Relaxed structures from a DFT study of these cases:
- the reaction O-H* + Ru(chd)(CO)3 → O-Ru(CO)3(chd·H)* (Ru(chd)(CO)3 = tricarbonyl(1,3-cyclohexadiene)ruthenium) at a full inhibitor layer of bis(dimethylamino)dimethylsilane (bound by SiMe2(NMe2)2 + H* → SiC4H12N* + C2H7N; 2.1 per nm²), less one molecule per cell, on amorphous SiO2 with 4.1 OH per nm²
- the reaction Ru(chd)(CO)3 → Ru(chd)(CO)2* + CO (Ru(chd)(CO)3 = tricarbonyl(1,3-cyclohexadiene)ruthenium) at a full inhibitor layer of bis(dimethylamino)dimethylsilane (bound by SiMe2(NMe2)2 + H* → SiC4H12N* + C2H7N; 2.1 per nm²), less one molecule per cell, on amorphous SiO2 with 4.1 OH per nm²
- tricarbonyl(1,3-cyclohexadiene)ruthenium adsorbed on a full inhibitor layer of bis(dimethylamino)dimethylsilane (bound by SiMe2(NMe2)2 + H* → SiC4H12N* + C2H7N; 2.1 per nm²), less one molecule per cell, on amorphous SiO2 with 4.1 OH per nm²
- the reaction [C4H12NSi]* + Ru(chd)(CO)3 → [C4H12NSi]Ru(chd)(CO)2* + CO (Ru(chd)(CO)3 = tricarbonyl(1,3-cyclohexadiene)ruthenium) at a full inhibitor layer of bis(dimethylamino)dimethylsilane (bound by SiMe2(NMe2)2 + H* → SiC4H12N* + C2H7N; 2.1 per nm²), less one molecule per cell, on amorphous SiO2 with 4.1 OH per nm²
- the reaction O-H* + Ru(chd)(CO)3 → O-Ru(CO)3(chd·H)* (Ru(chd)(CO)3 = tricarbonyl(1,3-cyclohexadiene)ruthenium) at a full inhibitor layer of bis(dimethylamino)dimethylsilane (bound by SiMe2(NMe2)2 + H* → SiC4H12N* + C2H7N; 2.1 per nm²) on amorphous SiO2 with 4.1 OH per nm²
- the reaction [C4H12NSi]* + Ru(chd)(CO)3 → [C4H12NSi]Ru(chd)(CO)2* + CO (Ru(chd)(CO)3 = tricarbonyl(1,3-cyclohexadiene)ruthenium) at a full inhibitor layer of bis(dimethylamino)dimethylsilane (bound by SiMe2(NMe2)2 + H* → SiC4H12N* + C2H7N; 2.1 per nm²) on amorphous SiO2 with 4.1 OH per nm²
- tricarbonyl(1,3-cyclohexadiene)ruthenium adsorbed on a full inhibitor layer of bis(dimethylamino)dimethylsilane (bound by SiMe2(NMe2)2 + H* → SiC4H12N* + C2H7N; 2.1 per nm²) on amorphous SiO2 with 4.1 OH per nm²
- the reaction Ru(chd)(CO)3 → Ru(chd)(CO)2* + CO (Ru(chd)(CO)3 = tricarbonyl(1,3-cyclohexadiene)ruthenium) at a full inhibitor layer of bis(dimethylamino)dimethylsilane (bound by SiMe2(NMe2)2 + H* → SiC4H12N* + C2H7N; 2.1 per nm²) on amorphous SiO2 with 4.1 OH per nm²

They can include metastable forms and reference structures, such as a clean host or a free molecule. Learned potentials proposed many of the starting structures, and made any amorphous part.

A slab (C21H53N3O63RuSi32), relaxed in r2SCAN+rVV10 with the first 34 atoms held:
173
Lattice="12.0481 0 0 -0.1842 12.0409 0 0 0 35" pbc="T T F"
H 6.495 8.504 6
H 1.397 2.37 6.221
H 5.891 4.253 6.189
H 11.44 11.547 6.236
O 0.269 11.591 6.618
O 0.771 2.226 6.933
O 8.161 3.645 7.092
H 10.633 4.226 7.212
Si 6.606 3.958 7.436
Si 6.571 8.685 7.449
Si 0.771 0.764 7.654
O 7.192 10.182 7.743
H 2.94 4.14 7.884
Si 9.444 3.98 8.027
O 5.941 2.668 8.147
O 7.549 7.546 8.092
O 5.076 8.57 8.086
O 2.237 0.405 8.21
O 6.488 5.182 8.481
O 9.145 0.083 8.704
O 11.695 0.874 8.784
O 9.067 5.368 8.81
O 3.884 10.753 8.875
O 9.703 2.679 8.951
Si 7.654 6.183 8.968
Si 7.948 10.878 9.001
Si 3.326 0.06 9.346
Si 10.2 1.178 9.301
Si 4.285 9.267 9.312
O 8.806 9.659 9.647
O 2.968 8.441 9.835
O 6.863 11.426 10.101
O 5.329 9.28 10.562
O 2.308 11.819 10.685
Si 3.01 4.296 9.334
O 3.017 5.893 9.465
O 4.473 1.162 9.66
Si 5.364 2.515 9.667
O 4.378 3.742 9.99
O 1.799 3.608 10.167
O 7.3 6.463 10.513
Si 2.854 7.023 10.576
O 6.535 2.628 10.797
O 10.334 1.091 10.907
Si 9.18 9.467 11.217
O 1.413 6.798 11.283
O 10.669 9.993 11.469
O 11.725 3.258 11.568
O 4.134 7.032 11.587
Si 1.292 3.316 11.681
O 8.994 7.96 11.749
Si 7.089 11.5 11.703
O 9.045 3.163 11.799
Si 10.453 2.341 11.945
Si 4.979 8.395 11.916
Si 7.598 2.449 12.013
Si 7.663 7.054 11.963
Si 1.987 0.291 12.129
O 7.936 0.869 12.071
O 8.147 10.351 12.103
O 1.963 1.926 12.223
O 0.291 11.836 12.323
O 6.408 7.942 12.526
O 1.667 4.583 12.659
Si 1.142 6.132 12.74
O 5.823 11.337 12.693
Si 11.406 10.61 12.766
O 4.001 9.262 12.862
O 7.973 5.878 13.007
O 11.656 6.181 13.28
O 0.267 9.387 13.305
O 2.707 11.6 13.258
O 10.748 1.805 13.437
O 7.068 2.818 13.504
O 1.895 7.169 13.754
O 10.299 11.223 13.798
Si 3.357 10.277 13.948
H 7.86 10.217 14.235
Si 5.922 11.335 14.345
Si 1.12 8.497 14.354
Si 10.258 0.665 14.477
Si 8.478 5.708 14.538
H 4.417 5.265 14.57
O 9.126 4.221 14.748
O 8.723 1.043 14.81
Si 7.354 1.905 14.841
Si 11.229 6.545 14.83
O 9.638 6.82 14.841
O 7.136 10.401 14.845
O 6.177 0.805 14.885
H 5.13 8.079 14.932
O 2.306 9.454 14.871
O 4.531 10.771 14.926
H 10.013 4.214 15.139
O 0.009 7.856 15.356
O 7.266 5.888 15.546
H 4.954 3.953 15.629
C 4.594 4.982 15.614
H 1.791 3.445 15.73
O 11.099 0.691 15.841
O 11.562 5.278 15.76
H 1.71 0.485 15.947
C 5.294 7.908 15.996
H 3.629 5.016 16.12
O 7.149 2.729 16.234
H 10.075 9.573 16.159
H 0.429 2.495 16.317
H 7.607 3.572 16.338
Si 5.837 6.17 16.315
H 6.034 8.636 16.332
H 4.333 1.392 16.389
H 4.352 8.118 16.512
C 1.163 3.251 16.605
H 2.608 11.263 16.554
H 8.802 10.688 16.678
C 1.688 11.812 16.756
H 2.172 6.406 16.901
C 9.785 10.288 16.933
N 0.575 10.885 16.861
Si 11.069 11.619 17.077
Si 0.317 4.797 17.155
H 10.203 3.046 17.267
H 1.794 2.825 17.386
C 4.435 1.384 17.469
H 1.758 9.261 17.468
H 4.816 11.314 17.628
H 2.041 0.338 17.685
H 4.202 3.489 17.701
C 1.478 6.137 17.701
H 9.166 4.403 17.782
H 8.177 6.653 17.781
C 0.888 9.83 17.814
H 0.048 9.14 17.91
H 9.667 9.749 17.875
N 6.211 5.922 17.982
H 0.939 7.041 17.982
C 4.866 0.219 18.139
C 10.014 3.761 18.073
C 4.36 2.569 18.249
Ru 6.43 1.699 18.344
N 11.203 4.533 18.379
H 4.252 5.411 18.541
C 7.368 6.633 18.513
H 2.067 5.814 18.562
C 7.739 0.421 18.715
C 11.224 0.535 18.667
H 0.021 1.226 18.723
H 10.311 1.111 18.797
H 7.131 7.675 18.784
H 1.133 10.222 18.816
H 9.692 3.189 18.948
C 5.116 5.945 18.937
H 4.797 6.97 19.187
O 8.147 11.573 19.159
H 7.731 6.128 19.413
H 10.278 6.187 19.354
C 5.195 0.464 19.534
C 7.047 3.002 19.546
C 11.02 5.395 19.533
H 11.104 11.887 19.512
H 2.674 2.545 19.58
C 3.771 2.521 19.644
H -0.09 5.867 19.82
H 5.417 5.454 19.867
H 5.494 11.684 20.059
H 4.063 3.418 20.192
C 4.233 1.26 20.387
O 7.298 3.713 20.423
H 10.668 4.805 20.385
H 3.377 0.629 20.657
H 4.727 1.525 21.325
C 0.696 11.57 21.855
O 0.169 10.588 22.013

A slab (C20H53N3O62RuSi32), relaxed in r2SCAN+rVV10 with the first 34 atoms held:
171
Lattice="12.0481 0 0 -0.1842 12.0409 0 0 0 35" pbc="T T F"
H 6.495 8.504 6
H 1.397 2.37 6.221
H 5.891 4.253 6.189
H 11.44 11.547 6.236
O 0.269 11.591 6.618
O 0.771 2.226 6.933
O 8.161 3.645 7.092
H 10.633 4.226 7.212
Si 6.606 3.958 7.436
Si 6.571 8.685 7.449
Si 0.771 0.764 7.654
O 7.192 10.182 7.743
H 2.94 4.14 7.884
Si 9.444 3.98 8.027
O 5.941 2.668 8.147
O 7.549 7.546 8.092
O 5.076 8.57 8.086
O 2.237 0.405 8.21
O 6.488 5.182 8.481
O 9.145 0.083 8.704
O 11.695 0.874 8.784
O 9.067 5.368 8.81
O 3.884 10.753 8.875
O 9.703 2.679 8.951
Si 7.654 6.183 8.968
Si 7.948 10.878 9.001
Si 3.326 0.06 9.346
Si 10.2 1.178 9.301
Si 4.285 9.267 9.312
O 8.806 9.659 9.647
O 2.968 8.441 9.835
O 6.863 11.426 10.101
O 5.329 9.28 10.562
O 2.308 11.819 10.685
Si 3.009 4.295 9.334
O 3.012 5.891 9.467
O 4.475 1.162 9.662
Si 5.367 2.515 9.671
O 4.378 3.741 9.991
O 1.795 3.603 10.163
O 7.304 6.445 10.519
Si 2.852 7.022 10.578
O 6.537 2.631 10.808
O 10.335 1.091 10.908
Si 9.19 9.466 11.213
O 1.41 6.795 11.288
O 10.68 9.988 11.461
O 11.729 3.253 11.586
O 4.135 7.03 11.584
Si 1.296 3.315 11.681
O 8.998 7.957 11.73
Si 7.096 11.49 11.703
O 9.051 3.159 11.824
Si 4.975 8.397 11.914
Si 10.458 2.331 11.958
Si 7.6 2.445 12.026
Si 7.66 7.064 11.959
Si 1.989 0.292 12.128
O 7.931 0.865 12.075
O 8.163 10.351 12.101
O 1.964 1.925 12.221
O 0.299 11.823 12.335
O 6.41 7.961 12.513
O 1.69 4.58 12.653
O 5.834 11.304 12.694
Si 1.162 6.126 12.75
Si 11.41 10.594 12.768
O 3.992 9.259 12.855
O 7.971 5.93 13.055
O 11.691 6.145 13.33
O 0.257 9.361 13.307
O 2.723 11.616 13.253
O 10.745 1.791 13.452
O 7.089 2.807 13.527
O 1.926 7.172 13.744
O 10.3 11.208 13.795
Si 3.357 10.286 13.933
H 7.839 10.125 14.264
Si 5.928 11.297 14.345
Si 1.14 8.491 14.351
Si 10.257 0.642 14.488
H 4.459 5.68 14.626
Si 8.35 6.064 14.63
O 8.724 1.029 14.822
Si 11.221 6.578 14.849
O 9.671 7.006 14.776
O 6.176 0.768 14.876
Si 7.342 1.871 14.853
O 2.307 9.47 14.857
O 7.122 10.352 14.866
O 4.528 10.756 14.921
O 8.738 4.587 15.22
H 1.74 3.652 15.299
H 5.244 4.317 15.439
O 7.149 6.741 15.421
O 0.07 7.837 15.38
H 9.632 4.548 15.599
C 4.747 5.276 15.603
H 4.476 8.423 15.728
H 1.686 0.472 15.929
O 11.089 0.647 15.86
H 0.491 2.545 15.882
O 11.38 5.339 15.862
H 10.115 9.494 16.11
O 7.138 2.696 16.241
C 1.209 3.306 16.192
H 3.826 5.087 16.154
H 4.325 1.467 16.335
H 7.601 3.55 16.289
Si 5.864 6.514 16.427
H 2.614 11.278 16.538
C 4.989 8.128 16.642
H 8.823 10.583 16.635
C 1.678 11.8 16.737
H 2.14 6.399 16.762
N 0.59 10.841 16.827
H 1.938 2.831 16.854
H 5.687 8.926 16.904
C 9.81 10.196 16.89
Si 0.362 4.713 17.041
Si 11.073 11.542 17.066
H 10.289 2.886 17.18
C 4.413 1.482 17.416
H 4.234 8.057 17.43
H 1.808 9.23 17.401
H 4.32 3.606 17.602
C 1.557 6.018 17.604
H 8.512 6.599 17.623
H 4.662 11.389 17.634
H 2.008 0.327 17.669
H 0.105 9.068 17.849
H 9.693 9.644 17.825
C 0.93 9.777 17.762
H 9.34 4.217 17.905
N 6.522 5.967 17.932
C 4.758 0.312 18.12
C 10.183 3.527 18.062
H 1.052 6.867 18.066
C 4.408 2.689 18.172
Ru 6.413 1.694 18.305
N 11.424 4.227 18.349
H 2.258 5.601 18.332
C 7.759 6.568 18.414
C 7.618 0.299 18.603
H 4.594 5.501 18.641
C 11.224 0.397 18.691
H 11.915 1.245 18.685
H 7.616 7.598 18.782
H 1.172 10.157 18.768
H 9.911 2.88 18.898
H 10.236 0.766 18.957
C 5.541 5.899 19.01
O 7.962 11.387 18.994
H 8.156 5.972 19.241
H 2.67 2.736 19.433
C 5.092 0.567 19.513
C 3.764 2.693 19.545
C 7.195 2.879 19.532
H 5.343 6.889 19.451
H 11.352 11.753 19.486
C 11.377 4.924 19.623
H 10.625 5.727 19.638
H 5.891 5.241 19.807
H 0.298 5.359 19.863
H 4.053 3.597 20.083
H 5.33 11.769 20.061
C 4.17 1.441 20.337
O 7.583 3.51 20.421
H 11.118 4.22 20.42
H 3.288 0.86 20.635
H 4.683 1.721 21.26

A slab (C12H45N3O60Si32), relaxed in r2SCAN+rVV10 with the first 34 atoms held:
152
Lattice="12.0481 0 0 -0.1842 12.0409 0 0 0 27.5" pbc="T T F"
H 6.495 8.504 6
H 1.397 2.37 6.221
H 5.891 4.253 6.189
H 11.44 11.547 6.235
O 0.269 11.591 6.618
O 0.771 2.226 6.933
O 8.161 3.645 7.092
H 10.633 4.226 7.212
Si 6.606 3.958 7.436
Si 6.571 8.685 7.449
Si 0.771 0.764 7.654
O 7.192 10.182 7.743
H 2.94 4.14 7.884
Si 9.444 3.98 8.027
O 5.941 2.668 8.148
O 7.549 7.546 8.092
O 5.076 8.57 8.086
O 2.237 0.405 8.21
O 6.488 5.182 8.481
O 9.145 0.083 8.704
O 11.695 0.874 8.784
O 9.067 5.368 8.81
O 3.884 10.753 8.875
O 9.703 2.679 8.951
Si 7.654 6.183 8.968
Si 7.948 10.878 9
Si 3.326 0.06 9.347
Si 10.2 1.178 9.301
Si 4.285 9.267 9.312
O 8.806 9.659 9.647
O 2.968 8.441 9.835
O 6.863 11.426 10.101
O 5.329 9.28 10.562
O 2.308 11.819 10.685
Si 3.007 4.294 9.334
O 3.013 5.89 9.465
O 4.473 1.162 9.661
Si 5.364 2.515 9.666
O 4.376 3.741 9.991
O 1.794 3.605 10.167
O 7.308 6.462 10.517
Si 2.853 7.022 10.573
O 6.536 2.627 10.795
O 10.347 1.098 10.904
Si 9.189 9.472 11.214
O 1.417 6.8 11.289
O 10.674 10.014 11.447
O 11.731 3.254 11.591
O 4.141 7.033 11.574
Si 1.297 3.316 11.686
O 9.012 7.964 11.74
Si 7.096 11.489 11.706
O 9.044 3.158 11.816
Si 4.983 8.395 11.915
O 7.968 0.853 12.02
Si 10.455 2.337 11.957
Si 7.604 2.423 12.001
Si 7.68 7.062 11.963
Si 2.004 0.299 12.131
O 8.151 10.339 12.109
O 1.985 1.933 12.227
O 0.306 11.851 12.321
O 6.412 7.939 12.525
O 1.68 4.584 12.657
Si 1.148 6.128 12.745
Si 11.439 10.603 12.74
O 5.852 11.35 12.733
O 4.001 9.251 12.867
O 8.006 5.907 13.022
O 0.33 9.379 13.216
O 11.666 6.182 13.287
O 2.73 11.607 13.258
O 10.744 1.769 13.437
O 7.044 2.718 13.495
H 4.904 5.777 13.462
O 1.912 7.163 13.758
O 10.358 11.18 13.819
Si 3.356 10.273 13.948
H 5.129 4.124 14.018
C 4.775 5.112 14.317
Si 1.13 8.502 14.318
H 7.863 10.188 14.312
Si 5.922 11.301 14.388
Si 10.264 0.626 14.469
H 3.701 5.053 14.507
Si 8.509 5.735 14.559
O 8.7 0.916 14.746
Si 7.363 1.83 14.847
O 9.199 4.291 14.76
Si 11.261 6.551 14.843
O 9.672 6.839 14.872
O 2.282 9.479 14.875
O 7.101 10.318 14.887
O 4.529 10.718 14.945
O 6.162 0.757 14.981
O -0.009 7.927 15.315
H 8.794 3.765 15.474
O 7.274 5.982 15.558
O 11.775 5.378 15.797
Si 5.663 5.757 15.801
H 5.445 8.185 15.792
O 11.062 0.697 15.861
H 1.597 0.79 16.046
O 7.474 2.768 16.147
H 4.099 3.307 16.149
H 10.227 9.521 16.138
H 3.923 7.458 16.307
H 6.744 3.435 16.43
C 5.008 7.385 16.397
H 2.611 11.601 16.482
H 1.562 3.234 16.734
H 8.898 10.541 16.705
C 1.894 0.081 16.818
C 9.915 10.205 16.928
H 11.983 2.648 17.001
N 5.632 4.47 17.014
C 4.46 3.602 17.135
H 2.34 6.087 17.115
N 0.647 11.161 17.059
Si 11.049 11.664 17.117
C 0.696 3.323 17.394
Si 0.133 5.081 17.375
H 5.277 7.589 17.436
H 1.932 9.573 17.524
H 2.167 0.652 17.721
H 4.732 2.691 17.677
H 3.641 4.087 17.68
H 9.019 4.415 17.78
C 1.521 6.233 17.825
H 9.495 6.872 17.823
H 1.241 7.284 17.772
H 9.858 9.638 17.861
C 1.071 10.099 17.95
H 0.266 9.373 18.083
H 6.983 5.53 18.234
C 6.146 4.838 18.335
H 0.996 2.983 18.387
H 10.232 3.312 18.445
N 10.835 5.325 18.414
H 11.065 7.415 18.433
C 9.807 4.31 18.541
H 9.745 0.901 18.626
C 10.286 6.662 18.561
C 10.763 0.508 18.69
H 1.902 6.029 18.828
H 11.433 1.333 18.93
H 6.506 3.947 18.86
H 1.366 10.468 18.945
H 5.372 5.312 18.951
H 9.325 4.378 19.524
H 10.607 11.846 19.527
H 9.854 6.794 19.56

A slab (C12H45N3O60Si32), relaxed in r2SCAN+rVV10 with the first 34 atoms held:
152
Lattice="12.0481 0 0 -0.1842 12.0409 0 0 0 27.5" pbc="T T F"
H 6.495 8.504 6
H 1.397 2.37 6.221
H 5.891 4.253 6.189
H 11.44 11.547 6.235
O 0.269 11.591 6.618
O 0.771 2.226 6.933
O 8.161 3.645 7.092
H 10.633 4.226 7.212
Si 6.606 3.958 7.436
Si 6.571 8.685 7.449
Si 0.771 0.764 7.654
O 7.192 10.182 7.743
H 2.94 4.14 7.884
Si 9.444 3.98 8.027
O 5.941 2.668 8.148
O 7.549 7.546 8.092
O 5.076 8.57 8.086
O 2.237 0.405 8.21
O 6.488 5.182 8.481
O 9.145 0.083 8.704
O 11.695 0.874 8.784
O 9.067 5.368 8.81
O 3.884 10.753 8.875
O 9.703 2.679 8.951
Si 7.654 6.183 8.968
Si 7.948 10.878 9
Si 3.326 0.06 9.347
Si 10.2 1.178 9.301
Si 4.285 9.267 9.312
O 8.806 9.659 9.647
O 2.968 8.441 9.835
O 6.863 11.426 10.101
O 5.329 9.28 10.562
O 2.308 11.819 10.685
Si 3.007 4.293 9.334
O 3.015 5.89 9.462
O 4.473 1.161 9.661
Si 5.364 2.515 9.666
O 4.375 3.74 9.991
O 1.794 3.606 10.167
O 7.307 6.462 10.517
Si 2.855 7.021 10.572
O 6.536 2.629 10.795
O 10.347 1.099 10.904
Si 9.189 9.471 11.214
O 1.419 6.796 11.286
O 10.676 10.008 11.448
O 11.731 3.255 11.591
O 4.143 7.031 11.574
Si 1.297 3.315 11.686
O 9.009 7.963 11.74
Si 7.097 11.489 11.706
O 9.044 3.159 11.822
Si 4.983 8.395 11.913
O 7.965 0.856 12.02
Si 10.455 2.337 11.958
Si 7.601 2.425 12.004
Si 7.676 7.063 11.963
Si 2.004 0.297 12.131
O 8.153 10.342 12.108
O 1.983 1.931 12.226
O 0.307 11.845 12.324
O 6.411 7.943 12.526
O 1.686 4.581 12.658
Si 1.152 6.125 12.743
Si 11.439 10.598 12.742
O 5.853 11.347 12.734
O 3.999 9.25 12.864
O 7.996 5.909 13.026
O 0.328 9.374 13.223
O 11.671 6.178 13.285
O 2.733 11.608 13.259
O 10.747 1.768 13.437
O 7.037 2.721 13.497
H 4.796 5.929 13.635
O 1.916 7.161 13.755
O 10.357 11.177 13.819
Si 3.357 10.272 13.946
H 5.067 4.252 14.089
Si 1.135 8.497 14.32
H 7.866 10.187 14.311
Si 5.926 11.299 14.389
Si 10.263 0.624 14.466
C 4.718 5.219 14.459
Si 8.509 5.742 14.559
O 8.698 0.915 14.738
H 3.656 5.134 14.699
Si 7.362 1.83 14.846
O 9.194 4.296 14.76
Si 11.262 6.548 14.839
O 9.675 6.845 14.86
O 2.289 9.475 14.874
O 7.106 10.319 14.889
O 4.533 10.712 14.945
O 6.163 0.756 14.985
O 0 7.917 15.318
H 8.787 3.766 15.471
O 7.288 5.999 15.572
O 11.755 5.368 15.796
O 11.058 0.691 15.861
Si 5.696 5.792 15.916
H 5.176 8.183 15.873
H 1.61 0.782 16.05
O 7.488 2.762 16.148
H 10.212 9.518 16.126
H 4.132 3.336 16.246
H 6.768 3.433 16.455
H 2.622 11.588 16.477
C 5.131 7.402 16.637
H 1.609 3.228 16.677
H 8.896 10.538 16.722
C 1.901 0.06 16.813
C 9.915 10.196 16.927
H -0.015 2.638 16.961
H 2.323 6.13 16.956
H 4.111 7.37 17.023
N 0.653 11.133 17.026
N 5.7 4.466 17.087
Si 11.059 11.648 17.106
C 4.513 3.619 17.226
C 0.75 3.31 17.349
Si 0.176 5.065 17.353
H 5.794 7.716 17.446
H 1.946 9.552 17.489
H 2.162 0.615 17.729
C 1.571 6.229 17.743
H 4.779 2.701 17.76
H 3.712 4.117 17.787
H 9.106 4.349 17.836
H 1.266 7.274 17.76
H 9.555 6.825 17.859
H 9.873 9.62 17.855
C 1.071 10.06 17.907
H 0.271 9.324 18.009
H 1.063 2.965 18.336
H 7.11 5.47 18.289
C 6.26 4.797 18.401
N 10.916 5.293 18.442
H 10.339 3.273 18.501
H 11.114 7.388 18.481
C 9.903 4.265 18.59
C 10.347 6.621 18.596
C 10.813 0.489 18.692
H 9.801 0.899 18.65
H 2.041 5.99 18.699
H 11.502 1.303 18.923
H 6.612 3.889 18.899
H 1.343 10.414 18.915
H 5.515 5.279 19.047
H 10.663 11.823 19.525
H 9.432 4.337 19.577
H 9.911 6.737 19.595

A slab (C21H53N3O63RuSi32), relaxed in r2SCAN+rVV10 with the first 34 atoms held:
173
Lattice="12.0481 0 0 -0.1842 12.0409 0 0 0 35" pbc="T T F"
H 6.495 8.504 6
H 1.397 2.37 6.221
H 5.891 4.253 6.189
H 11.44 11.547 6.236
O 0.269 11.591 6.618
O 0.771 2.226 6.933
O 8.161 3.645 7.092
H 10.633 4.226 7.212
Si 6.606 3.958 7.436
Si 6.571 8.685 7.449
Si 0.771 0.764 7.654
O 7.192 10.182 7.743
H 2.94 4.14 7.884
Si 9.444 3.98 8.027
O 5.941 2.668 8.147
O 7.549 7.546 8.092
O 5.076 8.57 8.086
O 2.237 0.405 8.21
O 6.488 5.182 8.481
O 9.145 0.083 8.704
O 11.695 0.874 8.784
O 9.067 5.368 8.81
O 3.884 10.753 8.875
O 9.703 2.679 8.951
Si 7.654 6.183 8.968
Si 7.948 10.878 9.001
Si 3.326 0.06 9.346
Si 10.2 1.178 9.301
Si 4.285 9.267 9.312
O 8.806 9.659 9.647
O 2.968 8.441 9.835
O 6.863 11.426 10.101
O 5.329 9.28 10.562
O 2.308 11.819 10.685
Si 3.004 4.294 9.335
O 2.999 5.89 9.473
O 4.472 1.164 9.662
Si 5.364 2.517 9.667
O 4.376 3.744 9.989
O 1.795 3.598 10.166
O 7.301 6.468 10.513
Si 2.849 7.024 10.581
O 6.536 2.636 10.795
O 10.354 1.103 10.903
Si 9.192 9.472 11.214
O 1.418 6.8 11.312
O 10.681 10.004 11.451
O 11.737 3.263 11.599
O 4.141 7.034 11.579
Si 1.304 3.313 11.688
O 9.008 7.963 11.737
Si 7.102 11.492 11.706
O 9.048 3.163 11.818
Si 4.982 8.398 11.914
O 7.971 0.861 12.008
Si 10.459 2.341 11.957
Si 7.605 2.429 12
Si 7.672 7.068 11.958
Si 2.008 0.295 12.133
O 8.16 10.347 12.108
O 1.985 1.928 12.229
O 0.314 11.839 12.327
O 6.412 7.949 12.525
O 1.71 4.575 12.66
Si 11.447 10.591 12.744
O 5.864 11.354 12.742
Si 1.171 6.115 12.768
O 4.001 9.255 12.864
O 7.983 5.906 13.013
O 0.337 9.362 13.22
O 11.702 6.128 13.347
O 2.742 11.612 13.26
O 10.751 1.767 13.433
O 7.047 2.721 13.496
H 4.752 5.969 13.723
O 1.929 7.158 13.776
O 10.371 11.171 13.825
Si 3.366 10.278 13.95
H 5.075 4.289 14.133
Si 1.145 8.5 14.327
H 7.894 10.215 14.351
Si 5.936 11.303 14.397
Si 10.273 0.622 14.464
C 4.715 5.24 14.533
Si 8.513 5.756 14.539
O 8.702 0.897 14.719
O 9.217 4.321 14.746
Si 7.378 1.826 14.843
H 3.663 5.123 14.803
O 9.669 6.879 14.816
Si 11.25 6.564 14.871
O 2.297 9.48 14.876
O 7.11 10.317 14.9
O 4.543 10.714 14.947
O 6.171 0.761 14.993
O 0.008 7.925 15.327
H 8.792 3.772 15.433
O 7.31 6.012 15.57
O 11.063 0.714 15.858
O 11.644 5.426 15.926
H 1.614 0.827 15.981
Si 5.734 5.801 15.97
H 5.222 8.191 15.975
O 7.533 2.769 16.133
H 10.228 9.536 16.165
H 4.183 3.325 16.346
H 2.653 11.66 16.412
H 6.811 3.436 16.461
H 1.668 3.314 16.593
C 1.922 0.115 16.747
H 2.274 6.341 16.666
C 5.199 7.401 16.731
H 8.928 10.57 16.775
H 0.027 2.766 16.878
C 9.95 10.226 16.963
N 0.696 11.169 16.974
N 5.785 4.456 17.12
Si 11.102 11.676 17.104
H 4.194 7.371 17.154
C 0.831 3.377 17.294
C 4.584 3.639 17.31
Si 0.299 5.142 17.388
H 9.665 6.465 17.443
H 5.894 7.701 17.519
H 2.019 9.622 17.473
C 1.69 6.348 17.592
H 2.179 0.68 17.659
H 9.667 4.073 17.683
H 1.334 7.367 17.743
H 4.839 2.739 17.877
H 3.8 4.175 17.86
H 9.925 9.67 17.904
C 1.141 10.13 17.887
H 0.353 9.389 18.032
H 1.153 2.934 18.235
H 7.291 5.402 18.248
H 10.964 7.447 18.151
C 10.298 6.601 18.327
C 6.417 4.769 18.407
H 2.349 6.097 18.423
N 11.081 5.379 18.619
C 10.919 0.53 18.694
H 9.913 0.958 18.695
C 10.14 4.239 18.661
H 11.634 1.334 18.873
H 6.749 3.847 18.893
H 1.414 10.52 18.879
H 10.656 3.333 18.965
H 5.728 5.287 19.085
H 9.665 6.839 19.184
H 9.362 4.447 19.397
H 10.804 11.877 19.535
H 2.242 4.088 19.638
H 0.276 2.741 20.43
C 1.751 4.295 20.583
C 0.019 7.52 20.629
Ru 0.008 5.648 20.739
O 0.042 8.676 20.655
H 2.871 6.121 21.017
C 0.641 3.535 21.076
C 2.098 5.431 21.339
C 10.41 5.496 21.629
O 9.5 5.378 22.33
C 1.251 5.647 22.488
C 0.567 3.229 22.561
H 1.242 2.398 22.798
H 11.608 2.887 22.804
H 1.382 6.592 23.007
C 0.932 4.471 23.39
H 1.791 4.265 24.04
H 0.107 4.746 24.05
O 9.092 1.972 26.825
C 8.184 1.455 27.242
